Relaxed surfaces of V4Nb2O9 (Cc)

Miller indices refer to the conventional cell with roughly a = 5.1 Å, b = 8.9 Å, c = 14.6 Å, beta = 103.4°. A slab's termination, or an adsorbate's site, needn't be the most stable one. Unless it was free, the lattice is the bulk crystal's, which may come from another functional.

A (11-2) slab (12 Nb, 54 O and 24 V atoms, net moment 2 μB), relaxed in r2SCAN with the first 30 atoms held:
90
Lattice="5.1104 0 0 -1.7176 15.4029 0 0 0 26.586" pbc="T T F"
O -0.305 7.42 11.473
O 1.376 15.113 11.489
V 1.318 0.823 11.86
O 3.788 4.713 11.896
V 3.029 8.521 11.868
O 0.44 12.424 11.857
V 0.457 5.682 12.343
Nb 2.145 13.288 12.299
O 4.726 1.893 12.427
O 1.32 9.587 12.422
O 2.109 6.859 12.936
O -1.34 14.568 12.917
O 2.92 11.815 13.331
V 3.806 0.359 13.353
O 1.295 4.098 13.369
V 0.401 8.057 13.356
O 2.087 1.343 13.732
Nb 2.996 5.025 13.654
O 3.786 9.05 13.743
V -0.426 12.825 13.689
O -0.477 6.32 14.124
O 1.227 14.032 14.103
Nb 0.448 2.432 14.182
Nb 2.144 10.134 14.182
O 3.919 3.582 14.609
V 3.001 7.486 14.74
O 0.504 11.261 14.683
V -0.421 15.188 14.734
O 4.704 0.825 15.106
O 1.304 8.524 15.113
O 0.467 1.231 7.496
O 2.144 9.054 7.485
O 2.832 13.976 7.819
O 1.26 6.384 7.917
V 3.886 2.22 8.042
V 0.538 9.999 8.03
O 2.32 3.498 8.334
V 2.934 7.375 8.296
Nb -0.814 14.913 8.318
O -1.14 11.178 8.393
O 2.842 0.73 8.842
O -0.49 8.49 8.841
V 2.899 9.753 9.079
O 0.321 13.493 9.143
V 1.245 2.054 9.197
O 3.82 5.722 9.188
Nb 0.392 6.629 9.478
V 2.05 14.439 9.627
O 4.672 3.06 9.674
O 1.294 10.799 9.682
O 2.096 8.047 10.042
O 0.327 0.294 10.062
Nb 2.944 4.099 10.076
Nb -0.403 11.832 10.092
O 1.344 5.26 10.535
V 3.813 1.478 10.635
V 0.443 9.183 10.623
O 3.064 12.926 10.611
O 3.819 10.19 10.891
O 2.112 2.505 11.001
O 2.273 5.724 15.574
O -1.14 13.42 15.587
O 1.258 3.036 15.909
O 3.052 10.747 15.914
V 2.206 14.521 15.941
V 0.497 6.804 15.954
V 3.064 3.956 16.439
Nb -0.368 11.643 16.43
O 2.208 0.214 16.483
O 3.859 7.884 16.497
O -0.502 5.255 16.993
O 1.25 12.89 17.017
V 2.913 6.333 17.495
V -0.466 14.106 17.472
O 0.507 10.19 17.605
O 4.1 2.504 17.665
V 2.261 11.097 17.7
O 2.918 15.093 17.816
Nb 0.866 3.087 17.888
O 1.196 7.335 17.87
Nb 2.882 1.033 18.103
O 2.049 4.64 18.125
Nb -0.597 8.601 18.128
O -1.359 12.406 18.088
V 0.361 5.737 18.679
O 3.168 9.674 18.716
V 2.108 13.543 18.733
O 4.044 6.991 19.148
O 0.632 14.752 19.064
O 1.638 2 19.232

A (11-4) slab (16 Nb, 72 O and 32 V atoms, net moment 6 μB), relaxed in r2SCAN with the first 47 atoms held:
120
Lattice="5.1104 0 0 -1.7406 20.4829 0 0 0 26.7312" pbc="T T F"
O 3.765 11.525 11.105
O 2.064 7.702 11.445
O 1.196 17.944 11.457
V 1.274 5.874 11.743
V 0.411 16.113 11.749
Nb 1.295 1.924 11.822
O 0.527 3.92 11.808
O -0.328 14.176 11.796
V 0.434 12.235 11.901
O 2.071 0.162 12.182
O 1.272 10.374 12.21
Nb 0.425 8.522 12.292
Nb -0.446 18.763 12.292
O -0.43 6.68 12.499
O -1.286 16.915 12.505
V 3.862 4.792 12.592
V 3.006 15.028 12.598
Nb 2.973 11.11 12.841
V 3.835 0.945 12.913
O 2.921 2.851 12.9
O 2.086 13.078 12.914
O 3.896 9.406 13.143
O 3.025 19.597 13.201
O 2.16 5.548 13.538
O 1.297 15.785 13.53
O 0.378 1.887 13.774
V 1.239 3.773 13.776
O -0.5 12.111 13.789
V 0.378 14.01 13.777
O 0.417 18.612 14.143
O 1.222 8.347 14.175
O 4.63 4.523 14.515
O 3.763 14.766 14.527
V 3.84 2.695 14.813
V 2.978 12.934 14.819
O 3.093 0.742 14.878
O 2.239 10.998 14.866
Nb 2.122 19.228 14.893
V 3.001 9.056 14.971
O 3.839 7.195 15.281
O 2.897 17.466 15.252
Nb 2.992 5.343 15.362
Nb 2.121 15.585 15.362
O 2.137 3.501 15.569
O 1.281 13.737 15.575
V 1.318 1.614 15.662
V 0.463 11.849 15.668
O 3.002 1.512 7.472
O 2.055 11.703 7.452
O -0.498 18.716 7.642
O 0.448 8.358 7.721
V 1.9 0.014 7.829
V 0.973 10.179 7.841
O 2.139 4.516 8.053
O 1.25 14.731 8.167
O -0.678 10.765 8.353
O 0.319 0.621 8.475
O 3.079 7.205 8.745
V 3.102 19.119 8.675
Nb 3.657 5.177 8.756
V 3.988 8.92 8.76
O 2.244 17.374 8.807
V 2.948 15.456 8.894
O 4.662 3.37 9.02
O 3.771 13.523 8.993
Nb 3.883 1.632 9.113
Nb 2.824 11.788 9.143
O 1.405 20.024 9.197
O 2.184 9.806 9.317
V 1.252 7.939 9.544
V 0.444 18.172 9.521
Nb 0.338 14.334 9.664
O 0.338 6.032 9.821
V 1.278 4.117 9.85
O -0.511 16.276 9.865
O 2.234 2.258 10.139
O 1.266 12.553 10.069
O -1.281 18.972 10.447
O -0.424 8.795 10.502
O 2.947 5.081 10.719
V 3.777 6.991 10.675
O 2.046 15.281 10.734
V 2.898 17.212 10.738
O 4.711 1.318 11.102
Nb 0.416 7.93 15.901
O -0.482 9.921 16.014
V -0.487 18.289 15.962
O -1.391 20.159 16.027
O 1.346 6.252 16.14
O 0.423 16.461 16.161
O 4.7 2.364 16.604
O 3.848 12.638 16.557
V 3.72 0.576 16.905
O 2.058 8.948 16.882
V 2.876 10.892 16.933
O 1.17 19.144 16.876
O 4.114 5.205 17.113
O 2.944 15.473 17.294
O 1.98 1.334 17.656
O 1.066 11.577 17.718
Nb -0.354 16.126 17.834
V 0.329 9.706 17.862
V -0.539 19.961 17.911
V 0.704 5.882 18.028
O -0.177 7.759 17.959
O -1.224 18.003 17.969
O 0.176 14.337 18.304
Nb 0.262 2.349 18.393
Nb -0.754 12.38 18.441
V 3.15 8.387 18.512
V 1.994 18.323 18.533
O 4.77 0.438 18.713
O 1.295 3.99 18.743
Nb 3.082 4.9 18.651
O 3.778 10.392 18.75
V 2.013 14.725 18.891
O 2.28 6.669 18.972
O 1.09 16.68 19.066
O 3.939 3.161 19.251
O 3.124 13.313 19.517

A (111) slab (12 Nb, 54 O and 24 V atoms), relaxed in r2SCAN with the first 35 atoms held:
90
Lattice="5.1104 0 0 0.8722 16.0225 0 0 0 27.4017" pbc="T T F"
V 1.315 2.149 11.621
V 3.908 4.974 11.768
O 2.155 11.719 11.772
O 1.35 14.456 11.903
Nb 3.038 7.786 12.034
O 4.661 1.224 12.162
V 5.613 10.506 12.289
O 0.573 3.973 12.379
V 3.047 13.502 12.455
O 4.677 6.74 12.577
O 3.834 9.54 12.741
O 4.679 12.279 12.949
V 1.286 5.816 13.084
O 3.933 15.115 13.28
O 2.245 1.9 13.458
Nb 3.042 11.085 13.636
O 2.967 4.714 13.716
V 5.642 14.005 13.738
O 2.183 7.457 13.858
Nb 3.885 0.79 13.996
O 1.341 10.27 14.161
Nb 1.342 3.415 14.296
O 2.308 12.992 14.324
V 3.886 6.502 14.413
O 1.288 15.779 14.542
O 4.748 2.52 14.671
O 0.424 5.274 14.89
V 3.014 14.843 15.051
O 4.772 8.128 15.24
O 3.966 10.885 15.355
V 3.881 4.18 15.546
V 1.364 7.005 15.693
O 4.722 13.75 15.696
O 3.045 0.465 15.828
Nb 5.605 9.817 15.959
O 4.984 4.211 7.369
O 4.147 7.032 7.525
O 4.745 9.767 7.985
V 1.403 3.073 8.13
Nb 5.4 5.91 8.204
V 3.231 8.58 8.424
V 0.639 11.385 8.534
O 2.976 1.971 8.605
O 2.142 4.824 8.589
O 1.473 7.568 8.624
V 3.839 3.778 9.044
O 2.197 10.27 8.965
O 1.43 13.134 9.234
O 5.804 15.952 9.487
Nb 0.577 9.003 9.597
O 0.396 2.691 9.814
O 4.726 5.432 9.939
V 2.974 11.873 9.931
Nb 3.885 1.394 10.243
O 3.969 8.235 10.25
Nb 2.085 14.842 10.2
O 4.877 10.997 10.337
V 1.366 4.47 10.469
O 3.786 13.731 10.548
O 2.209 0.428 10.739
O 3.001 3.245 10.931
V 5.551 12.797 11.065
O 2.203 6.109 11.302
O 1.431 8.9 11.407
O 2.092 3.23 16.071
V 3.033 12.516 16.244
O 3.148 6.004 16.316
V 5.626 15.51 16.394
O 2.119 8.762 16.593
O 1.274 11.605 16.773
O 2.126 14.284 16.905
V 3.85 7.848 17.042
O 0.528 0.988 17.36
O 4.833 3.944 17.371
Nb 5.321 13.09 17.489
V 3.171 15.968 17.519
O 0.45 6.753 17.621
O 4.845 9.463 17.738
Nb 1.322 2.775 18.051
O 3.832 12.266 18.103
Nb 3.942 5.443 18.319
O 4.902 14.977 18.252
V 1.318 8.453 18.392
O 2.827 1.619 18.534
O 2.329 4.39 18.747
O 2.903 7.192 18.76
V 4.481 0.889 18.96
V 1.33 5.993 19.256
O 0.389 2.399 19.596
O 4.777 5.516 19.994

A (011) slab (12 Nb, 54 O and 24 V atoms, net moment 2 μB), relaxed in r2SCAN with the first 33 atoms held:
90
Lattice="5.0989 0 0 1.7021 16.7623 0 0 0 25.4413" pbc="T T F"
O 4.277 9.099 10.531
V 3.399 5.186 11.157
V 4.251 13.56 11.15
O 0.731 1.46 11.72
O 1.65 9.816 11.692
O 3.46 15.423 11.739
O 1.686 4.329 11.778
O 2.609 7.063 11.774
O 2.542 12.699 11.778
V 2.497 0.559 12.301
Nb 3.349 9.035 12.254
V 1.594 14.473 12.345
V 0.743 6.101 12.359
O 4.201 5.044 13.017
O 4.132 10.657 13.03
O 5.052 13.416 13.003
O 3.348 2.29 13.065
O 5.004 7.921 13.073
O 5.879 16.301 13.068
Nb 5.047 1.44 13.519
Nb 2.502 4.079 13.607
V 5.897 9.738 13.582
Nb 3.353 12.461 13.608
V 3.4 6.77 13.705
V 4.25 15.148 13.696
O 1.604 0.214 14.157
O 0.876 3.015 14.221
O 1.691 5.826 14.201
O 2.479 8.599 14.16
O 2.537 14.212 14.191
O 1.727 11.44 14.291
V 0.85 7.527 14.917
V 1.702 15.901 14.91
V 0.755 3.173 7.384
V 1.639 11.56 7.419
O 4.141 7.533 7.941
O 4.309 2.114 8.021
O 5.236 10.469 8.026
O 5.94 13.143 8.032
O 5.131 4.839 8.058
O 5.036 15.877 8.057
V 3.238 3.802 8.612
Nb 5.632 6.763 8.607
V 1.62 14.974 8.609
V 4.194 12.165 8.66
O 1.597 2.738 9.166
O 1.591 8.303 9.188
O 2.488 11.11 9.172
O 2.473 16.761 9.208
O 2.414 5.61 9.322
O 3.312 13.954 9.309
Nb 4.163 15.901 9.638
Nb 4.983 1.762 9.807
V 3.318 7.413 9.806
Nb 5.884 10.109 9.833
V 0.856 4.439 9.965
V 1.674 12.804 9.967
O 3.388 0.698 10.445
O 5.006 6.284 10.444
O 5.85 14.641 10.417
O 4.242 3.5 10.466
O 5.065 11.832 10.476
O 4.237 12.161 15.408
O 4.323 1.005 15.523
O 3.347 3.782 15.452
O 4.221 6.597 15.512
O 5.161 9.362 15.539
O 5.055 15.025 15.516
V 5.104 2.884 16.101
Nb 5.966 11.376 16.124
V 2.439 0.07 16.183
V 3.28 8.417 16.176
O 1.561 7.324 16.817
O 2.415 10.185 16.829
O 2.402 15.79 16.785
O 1.591 1.879 16.968
O 1.722 12.967 16.968
O 0.903 4.529 17.074
Nb 2.685 3.559 17.213
Nb 4.901 6.216 17.239
V 3.443 11.914 17.231
Nb 5.631 14.599 17.287
V 5.861 9.105 17.428
V 5.029 0.757 17.452
O 4.999 10.855 17.788
O 4.099 2.461 17.852
O 3.498 5.165 18.001
O 4.354 7.897 17.987
O 4.348 13.565 17.997
O 5.205 16.341 17.979

A (023) slab (16 Nb, 72 O and 32 V atoms, net moment 1.5 μB), relaxed in r2SCAN with the first 45 atoms held:
120
Lattice="5.0989 0 0 -0.8473 19.4694 0 0 0 28.1874" pbc="T T F"
O 1.652 7.367 11.704
O 4.277 13.889 11.72
V -0.052 2.829 11.869
V 0.851 9.193 12.047
O -0.07 11.076 12.14
O 2.542 17.662 12.248
O 0.799 4.674 12.284
V 2.442 0.042 12.461
Nb -0.047 6.535 12.47
O 4.241 8.363 12.715
O 1.65 14.816 12.721
O 1.628 1.975 12.818
Nb 2.498 3.928 12.893
V 3.399 10.17 13.09
O 3.426 5.609 13.278
O 2.609 12.131 13.332
O -0.046 18.602 13.311
Nb 3.349 14.158 13.423
V -0.002 0.965 13.657
O 4.153 2.849 13.756
O 1.686 9.449 13.865
O 4.132 15.9 13.871
V 0.743 11.3 14.093
Nb 3.353 17.781 14.089
O 3.384 0.143 14.323
O 0.731 6.623 14.362
O -0.095 13.223 14.441
V 0.799 15.104 14.59
V 2.549 1.939 14.703
O 1.758 3.88 14.921
O 4.201 10.39 14.942
O 1.727 16.911 14.957
V 2.497 5.852 15.106
V 3.4 12.216 15.284
O 2.479 14.099 15.377
O 0.84 1.215 15.485
O 3.348 7.697 15.521
V -0.108 3.065 15.699
Nb 2.502 9.557 15.707
O 1.691 11.386 15.952
O 4.199 17.839 15.958
O 4.177 4.998 16.055
Nb -0.052 6.951 16.13
V 0.85 13.193 16.327
O 0.876 8.632 16.516
O 1.614 3.586 7.465
V 0.561 5.087 7.929
O 0.799 0.577 7.972
O -0.049 7.019 7.993
V 0.777 8.886 8.215
V 1.623 15.681 8.203
O 1.308 10.776 8.269
O 4.016 4.461 8.455
O 0.845 17.359 8.473
V 1.632 19.257 8.692
O 3.334 1.66 8.921
V 3.342 6.343 8.862
O 2.426 8.076 8.927
O 0.124 14.73 8.998
Nb 2.474 3.459 9.121
V 4.192 16.522 9.284
Nb 5.044 0.903 9.525
O 1.68 5.332 9.513
O 3.326 18.405 9.585
O 4.227 11.86 9.656
V 0.915 7.092 9.851
O 0.835 2.573 10.041
Nb 0.768 11.182 9.967
O 2.478 15.6 10.001
O 0.049 9.078 10.102
V 1.674 17.416 10.451
O 0.751 19.298 10.531
O 4.254 6.468 10.614
O 1.625 12.88 10.567
Nb 0.794 14.676 10.831
V 3.262 8.307 10.856
O -0.025 16.532 11.112
O 3.262 3.593 11.152
O 2.418 10.218 11.205
V 3.342 12.098 11.394
V 4.262 18.36 11.468
O 4.326 0.825 11.687
O 3.363 2.171 16.546
O 0.051 15.131 16.569
Nb 0.785 17.171 16.7
V 2.51 4.003 16.866
O 1.583 5.881 17.033
O 4.227 12.416 17.102
O 1.594 18.921 17.132
Nb 1.672 1.342 17.266
V 3.295 14.314 17.373
O 0.815 3.158 17.58
O 3.365 9.635 17.586
O 2.476 16.222 17.767
V 3.396 18.088 17.816
V -0.033 4.943 18.005
O 5.061 0.527 18.141
O 4.383 6.925 18.19
O 1.588 13.382 18.23
V 0.037 8.903 18.391
O -0.079 17.063 18.539
V 0.884 15.251 18.577
O 3.294 4.154 18.685
Nb -0.167 12.451 18.873
V 2.57 6.138 19.003
O 0.903 10.736 18.994
O 2.401 1.297 19.187
Nb 2.702 9.806 19.34
O 4.268 14.347 19.257
O 1.628 8.098 19.446
V 3.422 16.287 19.609
Nb 4.046 0.739 19.703
O 3.524 11.538 19.804
O 0.93 5.219 19.859
O 3.04 18.346 19.95
V -0.029 7.085 20.15
O 4.112 8.833 20.183
Nb 4.392 4.227 20.292
O 4.613 2.27 20.732
O 3.577 5.849 20.887

A (11-3) slab (12 Nb, 54 O and 24 V atoms, net moment 1.2 μB), relaxed in r2SCAN with the first 37 atoms held:
90
Lattice="5.1104 0 0 0.8261 17.5747 0 0 0 26.8893" pbc="T T F"
O 5.487 9.058 11.374
O 1.227 11.832 11.611
V 0.457 4.52 11.739
Nb 4.711 7.225 11.811
O 5.575 14.599 11.768
O 4.637 17.466 11.907
V 2.141 9.958 11.957
O 4.829 2.622 12.124
O 3.871 5.443 12.343
V 4.655 12.892 12.312
V 0.48 0.729 12.566
O 3.071 8.205 12.56
O 3.794 11.035 12.64
V 3.052 3.6 12.764
O 2.936 13.761 12.909
O 2.144 16.525 13.196
O 2.132 1.736 13.417
V 2.146 12.013 13.522
O 1.343 4.508 13.55
Nb 1.298 14.716 13.6
O 0.463 7.399 13.66
Nb 3.845 17.36 13.689
O 1.399 10.1 13.927
V 0.424 2.804 14.103
O 5.553 12.938 14.125
Nb 2.168 8.137 14.29
O 4.769 15.735 14.283
O 4.656 0.936 14.447
V 4.734 11.096 14.546
O 3.809 3.68 14.71
O 2.943 6.465 14.952
O 3.793 9.239 15.19
V 3.024 1.927 15.317
O 3.032 12.006 15.347
Nb 2.167 4.632 15.389
V 4.708 7.364 15.535
O 2.094 14.872 15.485
V 4.618 15.944 7.715
O 3.743 14.298 7.98
O 3.162 17.132 8.137
O 1.246 2.455 8.41
V 4.828 12.652 8.485
O 2.129 5.142 8.667
V 2.16 15.389 8.652
O 5.308 10.813 8.795
V 2.903 3.367 9.024
O 1.189 13.699 9.161
V 0.554 5.894 9.411
O 5.586 16.38 9.355
O 3.81 1.519 9.505
O 4.599 4.26 9.884
V 4.654 14.668 9.936
Nb 0.395 2.279 9.985
O 3.984 6.947 10.004
Nb 3.809 17.263 9.993
O 3.039 9.94 10.222
O 3.948 12.708 10.335
V 2.887 5.416 10.51
Nb 4.675 10.636 10.515
O 2.919 15.518 10.537
O 1.346 0.737 10.703
O 2.08 3.533 10.886
V 2.15 13.666 10.968
O 1.317 6.333 11.193
O 2.34 0.027 15.762
O 1.329 2.848 15.952
V 2.082 10.277 15.958
O 0.452 5.537 16.111
O 1.218 8.454 16.117
V 3.912 15.681 16.154
V 0.557 0.972 16.369
O 5.443 11.147 16.55
O 5.584 16.737 16.915
O 4.883 13.937 17.023
O 3.908 1.964 17.09
V 4.701 9.279 17.087
Nb 3.787 12.25 17.073
O 2.908 4.861 17.268
Nb 1.61 14.552 17.374
V 3.167 0.145 17.742
Nb 4.553 5.515 17.696
O 4.342 7.376 17.708
O 3.195 10.498 17.686
O 2.932 15.96 17.969
O 2.474 13.112 18.252
O 1.54 1.078 18.379
Nb 5.074 2.188 18.608
V 1.291 16.895 18.665
O 5.226 4.147 18.881
O 4.246 0.627 19.444
